Relaxed crystal structures

IrGeAs (P21/c), relaxed in r2SCAN:
{"group": "P2_1/c", "cell": {"a": 5.891, "b": 6.265, "c": 6.275, "beta": 117.96}, "sites": [["Ir", "4e", 0.2455, 0.0024, 0.4988], ["Ge", "4e", 0.3347, 0.6404, 0.6702], ["As", "4e", 0.168, 0.1262, 0.837]]}

WGeAs (C2/m), relaxed in r2SCAN:
{"group": "C2/m", "cell": {"a": 9.123, "b": 3.289, "c": 7.672, "beta": 118.24}, "sites": [["W", "4i", 0.1515, 0, 0.1843], ["As", "4i", 0.4083, 0, 0.1158], ["Ge", "4i", 0.1483, 0, 0.5319]]}

WGeAs (C2/m), relaxed in PBEsol:
{"group": "C2/m", "cell": {"a": 9.222, "b": 3.263, "c": 7.636, "beta": 120.07}, "sites": [["W", "4i", 0.1539, 0, 0.2], ["Ge", "4i", 0.3955, 0, 0.1043], ["As", "4i", 0.1437, 0, 0.5341]]}
